Relaxed structures: Zn on InAs(001)

The contact is strained to fit the semiconductor's face, in one or more orientations, and the learned potential PET-MAD chose the terminations. DFT then relaxed each cell, with the semiconductor's middle held.

A periodic cell with two interfaces (As48In42Zn112), relaxed in r2SCAN:
202
Lattice="8.6379 0 0 0 12.9569 0 4.4316 5.1224 38.5782" pbc="T T T"
In 2.159 2.159 0.763
In 6.478 2.159 0.763
In 2.159 6.478 0.763
In 6.478 6.478 0.763
In 2.159 10.797 0.763
In 6.478 10.797 0.763
As 2.16 4.319 2.291
As 6.478 4.319 2.291
As 2.16 8.638 2.291
As 6.478 8.638 2.291
As 2.16 12.957 2.291
As 6.478 12.957 2.291
In 4.319 4.319 3.817
In 8.638 4.319 3.817
In 4.319 8.638 3.817
In 8.638 8.638 3.817
In 4.319 12.957 3.817
In 8.638 12.957 3.817
As 4.319 2.159 5.344
As 8.638 2.159 5.344
As 4.319 6.478 5.344
As 8.638 6.478 5.344
As 4.319 10.797 5.344
As 8.638 10.797 5.344
In 2.158 2.143 6.871
In 6.482 2.132 6.866
In 2.158 6.497 6.869
In 6.483 6.51 6.864
In 2.169 10.796 6.87
In 6.469 10.798 6.869
As 6.531 4.322 8.335
As 2.181 4.321 8.361
As 2.174 8.652 8.418
As 6.451 8.657 8.419
As 2.162 12.94 8.416
As 6.45 12.938 8.419
In 4.376 4.323 9.824
In 8.666 4.329 9.885
In 8.632 8.792 9.914
In 8.625 12.808 9.925
In 4.308 8.631 10.008
In 4.299 12.95 9.997
As 8.652 2.125 11.349
As 8.655 6.53 11.349
As 4.358 2.258 11.502
As 4.358 6.364 11.531
As 4.309 10.79 11.663
As 8.647 10.791 11.699
Zn 2.18 6.992 12.605
Zn 6.472 6.998 12.629
Zn 2.186 14.615 12.596
Zn 6.464 14.617 12.616
Zn 2.203 9.542 12.793
Zn 6.47 9.538 12.788
Zn 2.181 12.065 12.775
Zn 6.461 12.058 12.773
Zn 3.313 4.299 13.008
Zn 8.58 5.681 13.647
Zn 8.599 2.948 13.653
Zn 2.191 5.656 14.948
Zn 2.199 8.223 14.925
Zn 6.507 8.212 14.932
Zn 2.19 13.403 14.91
Zn 6.515 13.417 14.901
Zn 2.195 3 14.975
Zn 6.453 3.033 14.995
Zn 6.44 5.634 14.984
Zn 2.208 10.809 15.099
Zn 6.511 10.809 15.104
Zn 4.343 4.324 15.538
Zn 4.36 9.517 15.736
Zn 8.673 9.53 15.685
Zn 4.349 14.684 15.71
Zn 4.35 6.948 15.768
Zn 4.36 12.115 15.793
Zn 8.682 12.089 15.762
Zn 8.67 4.319 15.853
Zn 8.671 7.007 15.941
Zn 8.675 14.618 15.956
Zn 2.252 4.334 17.375
Zn 6.538 4.344 17.449
Zn 2.237 6.914 17.512
Zn 6.523 6.912 17.549
Zn 2.215 9.529 17.516
Zn 6.541 9.522 17.548
Zn 2.215 12.161 17.521
Zn 6.535 12.155 17.49
Zn 6.517 14.702 17.549
Zn 2.233 14.698 17.603
Zn 4.386 3.063 18.334
Zn 4.382 5.623 18.309
Zn 8.729 5.629 18.346
Zn 4.384 8.211 18.345
Zn 4.393 13.414 18.334
Zn 8.714 3.055 18.385
Zn 8.7 8.228 18.377
Zn 4.382 10.844 18.353
Zn 8.695 10.844 18.354
Zn 8.682 13.404 18.382
Zn 6.55 3.085 20.03
Zn 10.873 8.197 20.049
Zn 10.873 3.085 20.127
Zn 6.545 8.206 20.087
Zn 6.551 10.889 20.145
Zn 10.869 10.891 20.113
Zn 4.417 4.344 20.72
Zn 8.688 4.35 20.728
Zn 4.4 6.961 20.715
Zn 8.703 6.962 20.712
Zn 4.381 12.126 20.717
Zn 8.722 12.119 20.727
Zn 4.396 14.731 20.699
Zn 8.713 14.736 20.718
Zn 4.387 9.54 20.801
Zn 8.715 9.54 20.818
Zn 10.874 5.638 21.07
Zn 6.55 13.413 21.214
Zn 6.549 5.652 21.306
Zn 10.87 13.459 21.299
Zn 4.439 5.65 23.015
Zn 8.664 5.648 23.019
Zn 4.365 13.447 23.02
Zn 8.738 13.451 23.027
Zn 4.378 3.079 23.116
Zn 8.708 3.08 23.132
Zn 4.475 8.27 23.088
Zn 8.641 8.27 23.091
Zn 4.443 10.838 23.091
Zn 8.669 10.839 23.089
Zn 10.877 6.979 23.479
Zn 10.879 9.565 23.726
Zn 6.548 14.744 23.71
Zn 6.556 12.151 23.841
Zn 10.862 4.373 23.857
Zn 6.558 6.957 23.93
Zn 10.876 12.113 23.851
Zn 10.867 14.759 23.974
Zn 6.552 4.276 24.076
Zn 6.556 9.608 24.11
Zn 4.393 4.334 25.629
Zn 4.42 6.937 25.649
Zn 4.446 9.572 25.606
Zn 8.671 9.575 25.617
Zn 4.396 14.786 25.58
Zn 8.755 14.775 25.615
Zn 8.72 4.314 25.676
Zn 8.691 6.929 25.657
Zn 4.464 12.114 25.671
Zn 8.67 12.114 25.666
Zn 10.874 8.247 25.936
Zn 6.559 13.552 26.106
Zn 10.872 5.652 26.225
Zn 6.548 5.676 26.326
Zn 10.884 13.321 26.284
Zn 6.56 8.252 26.421
Zn 10.891 10.774 26.392
Zn 11.027 16.072 27.029
Zn 6.87 15.745 27.38
Zn 6.627 11.466 27.473
Zn 10.921 7.301 28.316
As 6.613 4.861 28.604
As 6.585 9.37 28.594
As 10.918 14.105 28.574
As 10.906 9.626 28.665
As 6.602 13.64 28.717
As 10.918 5.002 28.795
In 4.379 13.778 30.127
In 8.823 13.783 30.138
In 4.525 5.069 30.203
In 8.682 5.099 30.209
In 4.465 9.467 30.175
In 8.71 9.471 30.17
As 4.443 7.276 31.693
As 8.744 7.293 31.701
As 4.428 11.627 31.702
As 8.756 11.629 31.704
As 4.438 15.887 31.738
As 8.744 15.902 31.735
In 6.591 7.282 33.234
In 10.91 7.282 33.234
In 6.591 11.601 33.234
In 10.91 11.601 33.234
In 6.591 15.92 33.234
In 10.91 15.92 33.234
As 6.591 5.122 34.761
As 10.91 5.122 34.761
As 6.591 9.441 34.761
As 10.91 9.441 34.761
As 6.591 13.76 34.761
As 10.91 13.76 34.761
In 4.432 5.122 36.288
In 8.751 5.122 36.288
In 4.432 9.441 36.288
In 8.751 9.441 36.288
In 4.432 13.76 36.288
In 8.751 13.76 36.288
As 4.432 7.282 37.815
As 8.751 7.282 37.815
As 4.432 11.601 37.815
As 8.751 11.601 37.815
As 4.432 15.92 37.815
As 8.751 15.92 37.815

A periodic cell with two interfaces (As32In28Zn70), relaxed in r2SCAN:
130
Lattice="-8.6379 0 0 -4.319 -8.6379 0 -6.8587 -5.8077 37.6548" pbc="T T T"
In -10.797 -6.478 0.763
In -6.478 -6.478 0.763
In -6.478 -2.16 0.763
In -2.16 -2.16 0.763
As -10.797 -8.638 2.291
As -6.478 -8.638 2.291
As -10.797 -4.319 2.291
As -6.478 -4.319 2.291
In -12.957 -8.638 3.817
In -8.638 -8.638 3.817
In -8.638 -4.319 3.817
In -4.319 -4.319 3.817
As -8.638 -6.478 5.344
As -4.319 -6.478 5.344
As -8.638 -2.16 5.344
As -4.319 -2.16 5.344
In -10.807 -6.489 6.877
In -6.465 -6.471 6.886
In -6.481 -2.165 6.874
In -2.157 -2.156 6.862
As -10.834 -8.646 8.412
As -6.365 -8.647 8.4
As -10.824 -4.315 8.375
As -6.503 -4.309 8.417
In -8.59 -8.674 9.783
In -4.328 -4.165 9.927
In -8.694 -4.043 9.92
In -12.913 -8.765 10.094
As -8.672 -6.457 11.276
As -13.014 -6.386 11.474
As -4.214 -2.027 11.516
Zn -8.648 -2.274 11.788
Zn -10.761 -6.153 12.522
Zn -6.592 -6.007 12.592
Zn -10.509 -10.178 12.857
Zn -6.63 -10.307 13.055
Zn -12.824 -8.894 13.111
Zn -8.504 -8.151 13.11
Zn -9.72 -3.876 13.4
As -7.188 -3.755 13.568
Zn -12.897 -6.434 14.123
Zn -6.355 -8.115 14.375
Zn -10.647 -8.243 14.581
Zn -10.633 -5.61 14.991
Zn -8.559 -9.806 15.135
Zn -6.361 -5.819 15.416
Zn -11.068 -2.93 15.358
Zn -10.998 -10.803 15.565
Zn -12.841 -8.703 15.7
Zn -8.56 -7.102 15.662
Zn -8.459 -4.419 15.776
Zn -12.796 -4.939 16.218
Zn -6.569 -9.08 16.743
Zn -13.256 -10.922 17.039
Zn -11.073 -7.142 17.142
Zn -8.318 -11.255 17.437
Zn -10.594 -4.406 17.442
Zn -8.963 -8.699 17.624
Zn -6.297 -4.362 17.577
Zn -10.861 -10.527 18.133
Zn -8.417 -6.243 18.133
Zn -13.038 -8.615 18.169
Zn -13.191 -6.098 18.475
Zn -6.733 -8.123 19.149
Zn -8.589 -3.906 19.136
Zn -10.793 -8.401 19.573
Zn -8.687 -10.12 19.738
Zn -10.622 -5.795 19.693
Zn -11.12 -3.22 19.674
Zn -12.748 -10.22 20.139
Zn -6.883 -5.687 20.184
Zn -6.213 -3.221 20.308
Zn -13.179 -7.686 20.623
Zn -8.662 -7.712 20.764
Zn -12.978 -5.094 20.797
Zn -15.226 -9.804 21.198
Zn -8.538 -3.446 21.796
Zn -8.504 -11.408 21.982
Zn -10.875 -7.567 22.031
Zn -10.841 -4.591 22.023
Zn -6.577 -7.411 22.251
Zn -10.942 -10.526 22.606
Zn -8.62 -5.853 22.617
Zn -6.179 -4.641 22.614
Zn -13.232 -9.346 22.733
Zn -12.938 -6.558 23.169
Zn -8.761 -8.318 23.668
Zn -15.556 -10.439 23.751
Zn -9.665 -3.919 24.239
Zn -12.261 -4.223 24.276
Zn -10.65 -6.303 24.376
Zn -11.324 -8.804 24.48
Zn -9.337 -10.673 24.597
Zn -11.413 -12.177 24.783
Zn -15.085 -8.085 24.777
Zn -13.464 -10.183 25.172
Zn -5.649 -5.705 25.154
Zn -8.16 -5.987 25.257
Zn -9.642 -8.02 26.324
Zn -12.928 -7.916 26.345
Zn -9.187 -12.268 26.544
Zn -13.177 -12.317 26.725
As -9.058 -10.065 27.635
As -9.017 -5.905 27.737
As -13.286 -5.825 27.702
As -13.343 -10.084 27.771
In -15.569 -10.1 29.214
In -6.816 -5.882 29.249
In -11.128 -10.157 29.265
In -11.177 -5.786 29.301
As -11.174 -12.33 30.772
As -15.499 -12.248 30.781
As -15.495 -7.995 30.808
As -11.18 -7.981 30.787
In -17.656 -12.286 32.31
In -13.337 -12.286 32.31
In -13.337 -7.967 32.31
In -9.018 -7.967 32.31
As -13.337 -10.127 33.837
As -9.018 -10.127 33.837
As -13.337 -5.808 33.837
As -9.018 -5.808 33.837
In -15.497 -10.127 35.364
In -11.178 -10.127 35.364
In -11.178 -5.808 35.364
In -6.859 -5.808 35.364
As -15.497 -12.286 36.891
As -11.178 -12.286 36.891
As -15.497 -7.967 36.891
As -11.178 -7.967 36.891

A periodic cell with two interfaces (As38In35Zn84), relaxed in r2SCAN:
157
Lattice="4.319 8.6379 0 -8.6379 4.319 0 -4.1454 -1.9961 35.7687" pbc="T T T"
In -2.16 2.159 0.763
In -6.478 6.478 0.763
In -2.16 6.478 0.763
In 2.159 6.478 0.763
In -2.16 10.797 0.763
As -6.478 4.319 2.291
As -2.16 4.319 2.291
As -6.478 8.638 2.291
As -2.159 8.638 2.291
As 2.159 8.638 2.291
In -8.638 4.319 3.817
In -4.319 4.319 3.817
In 0 4.319 3.817
In -4.319 8.638 3.817
In 0 8.638 3.817
As -4.319 2.159 5.344
As 0 2.159 5.344
As -4.319 6.478 5.344
As 0 6.478 5.344
As -4.319 10.797 5.344
In -2.156 2.157 6.877
In -6.465 6.456 6.878
In -2.168 6.491 6.874
In 2.151 6.537 6.862
In -2.159 10.814 6.886
As -6.399 8.672 8.331
As -2.245 4.321 8.401
As -2.132 8.64 8.396
As -6.447 4.326 8.458
As 2.113 8.664 8.451
In 0.023 4.312 9.706
In -8.657 4.156 9.931
In -4.277 8.913 9.926
In -0.046 8.932 10.035
In -4.325 4.02 10.088
As -0.036 2.289 11.447
As 0.128 6.398 11.419
As -4.567 6.613 11.42
Zn -4.031 10.862 11.709
Zn -4.491 2.039 12.067
Zn 2.191 6.645 12.695
Zn -6.541 6.036 12.762
Zn -1.915 2.848 12.926
Zn -3.864 4.486 12.918
Zn -8.912 4.302 13.011
Zn -7.68 8.377 13.103
Zn -5.053 8.888 13.09
Zn -6.414 3.498 13.169
Zn -1.336 5.356 13.171
Zn -0.638 8.085 13.175
Zn -2.714 0.521 13.333
Zn -3.09 7.211 13.276
Zn -2.48 9.706 13.257
Zn -5.323 4.882 15.114
Zn -1.183 1.443 15.261
Zn -3.296 3.034 15.32
Zn -0.648 3.974 15.291
Zn -7.252 6.655 15.317
Zn -6.626 9.312 15.263
Zn -6.105 11.814 15.304
Zn -7.86 4.015 15.42
Zn -2.779 5.657 15.377
Zn -4.707 7.465 15.413
Zn -4.092 10.076 15.422
Zn -3.924 0.485 15.547
Zn -5.863 2.272 15.465
Zn -0.064 6.53 15.465
Zn -2.088 8.277 15.481
Zn -2.287 0.256 17.602
Zn -1.742 2.821 17.61
Zn -6.326 3.708 17.647
Zn -3.764 4.546 17.644
Zn -8.348 5.44 17.581
Zn -1.198 5.391 17.612
Zn -5.764 6.269 17.554
Zn 1.465 6.312 17.624
Zn -7.771 8.052 17.565
Zn -5.174 8.869 17.637
Zn -4.335 1.97 17.662
Zn -8.925 2.852 17.653
Zn -3.159 7.134 17.651
Zn -0.573 7.987 17.718
Zn -2.597 9.757 17.704
Zn -1.258 1.405 19.825
Zn -7.296 6.587 19.806
Zn -6.756 9.151 19.786
Zn -5.857 2.228 19.918
Zn -10.504 3.107 19.867
Zn -3.259 3.115 19.901
Zn -7.875 3.974 19.904
Zn -0.685 3.995 19.858
Zn -5.249 4.843 19.866
Zn -0.118 6.558 19.922
Zn -4.693 7.429 19.853
Zn -2.127 8.288 19.893
Zn -4.127 10.022 19.872
Zn -3.885 0.506 19.985
Zn -2.672 5.71 19.962
Zn -8.406 5.463 22.025
Zn -5.757 6.269 21.997
Zn -5.237 8.843 22.032
Zn -2.29 0.245 22.071
Zn -9.031 2.773 22.093
Zn -6.327 3.691 22.052
Zn -7.012 1.092 22.242
Zn -4.306 1.941 22.192
Zn -1.699 2.851 22.215
Zn -3.702 4.515 22.228
Zn -7.778 7.964 22.182
Zn -7.263 10.551 22.183
Zn -1.142 5.381 22.266
Zn -3.221 7.173 22.282
Zn -0.604 7.971 22.31
Zn -7.646 2.902 24.17
Zn -7.088 5.328 24.217
Zn -5.037 3.377 24.323
Zn -4.469 5.869 24.347
Zn -3.477 -0.044 24.368
Zn -9.561 4.56 24.367
Zn -6.504 9.086 24.358
Zn -2.406 4.23 24.526
Zn -1.704 8.381 24.548
As -2.02 2.134 25.682
As -10.727 2.477 25.682
As -2.091 6.344 25.788
As -6.303 7.071 25.758
As -6.302 1.779 25.9
In -8.551 2.329 27.33
In 0.122 6.581 27.322
In -8.528 6.66 27.307
In -4.077 2.228 27.396
In -4.153 6.654 27.418
As -4.154 0.079 28.911
As -4.169 4.441 28.873
As -8.456 4.496 28.853
As -8.469 8.779 28.899
As -4.162 8.824 28.905
In -6.305 0.163 30.424
In -10.624 4.482 30.424
In -6.305 4.482 30.424
In -1.986 4.482 30.424
In -6.305 8.801 30.424
As -10.624 2.323 31.951
As -6.305 2.323 31.951
As -1.986 2.323 31.951
As -6.305 6.642 31.951
As -1.986 6.642 31.951
In -8.464 2.323 33.478
In -4.145 2.323 33.478
In -8.464 6.642 33.478
In -4.145 6.642 33.478
In 0.174 6.642 33.478
As -4.145 0.163 35.005
As -8.464 4.482 35.005
As -4.145 4.482 35.005
As -8.464 8.801 35.005
As -4.145 8.801 35.005
